Relaxed structures: Fd-3m Ge(110) on F-43m SiGe(110)

1 cell of Ge(110) on 1 of SiGe(110), with [1-10] along [1-10]; the film is strained by −2.2% and −2.2% in the plane and +1.7% along its normal. The learned potential PET-MAD placed the film on the substrate, for up to three pairs of terminations. DFT then relaxed up to 6 Å on each side of the interface, with the rest of the substrate held and the rest of the film rigid, and the same atoms of each slab alone.

The interface (Ge34H4Si12), relaxed in r2SCAN+rVV10:
50
Lattice="3.9106 0 0 0 5.5305 0 0 0 60.48" pbc="T T F"
H 1.962 3.64 7.123
H 0.014 0.519 7.153
Si 0.007 1.399 8.361
Ge 1.963 2.748 8.376
Ge 0.007 0.002 10.296
Si 1.961 4.153 10.295
Si 0.003 1.384 12.249
Ge 1.959 2.767 12.25
Ge 0 0 14.204
Si 1.955 4.148 14.204
Si 0 1.383 16.16
Ge 1.955 2.765 16.16
Ge 0 0 18.115
Si 1.955 4.148 18.115
Si 0 1.383 20.07
Ge 1.955 2.765 20.07
Ge 0 0 22.026
Si 1.955 4.148 22.026
Si 0 1.383 23.981
Ge 1.955 2.765 23.981
Si 1.953 4.145 25.941
Ge 3.908 5.528 25.937
Si 3.907 1.381 27.892
Ge 1.951 2.76 27.899
Ge 3.905 5.519 29.837
Si 1.95 4.148 29.852
Ge 3.903 1.384 31.843
Ge 1.948 2.805 31.828
Ge 3.902 0.033 33.868
Ge 1.947 4.151 33.861
Ge 3.901 1.387 35.89
Ge 1.946 2.796 35.887
Ge 3.901 0.034 37.912
Ge 1.946 4.148 37.912
Ge 3.901 1.383 39.946
Ge 1.946 2.799 39.946
Ge 3.901 0.034 41.981
Ge 1.946 4.148 41.98
Ge 3.901 1.383 44.015
Ge 1.946 2.799 44.015
Ge 3.901 0.034 46.049
Ge 1.946 4.148 46.049
Ge 3.902 1.383 48.081
Ge 1.948 2.798 48.079
Ge 3.904 0.038 50.112
Ge 1.949 4.145 50.11
Ge 3.904 1.395 52.131
Ge 1.948 2.792 52.13
H 3.906 0.437 53.335
H 1.952 3.748 53.336

The strained slab of Fd-3m Ge(110) alone (Ge22H2), relaxed in r2SCAN+rVV10:
24
Lattice="3.9106 0 0 0 5.5305 0 0 0 35.84" pbc="T T F"
Ge 3.896 1.069 6.97
Ge 1.941 2.317 7.773
Ge 3.897 0.051 9.306
Ge 1.942 4.128 9.383
Ge 3.898 1.355 11.392
Ge 1.943 2.778 11.435
Ge 3.899 0.025 13.45
Ge 1.944 4.139 13.449
Ge 3.899 1.374 15.484
Ge 1.944 2.79 15.484
Ge 3.899 0.025 17.518
Ge 1.944 4.139 17.518
Ge 3.899 1.374 19.552
Ge 1.944 2.79 19.552
Ge 3.899 0.025 21.587
Ge 1.944 4.139 21.587
Ge 3.9 1.374 23.618
Ge 1.946 2.789 23.616
Ge 3.901 0.029 25.649
Ge 1.946 4.136 25.648
Ge 3.901 1.386 27.668
Ge 1.946 2.783 27.668
H 3.904 0.428 28.872
H 1.95 3.739 28.874
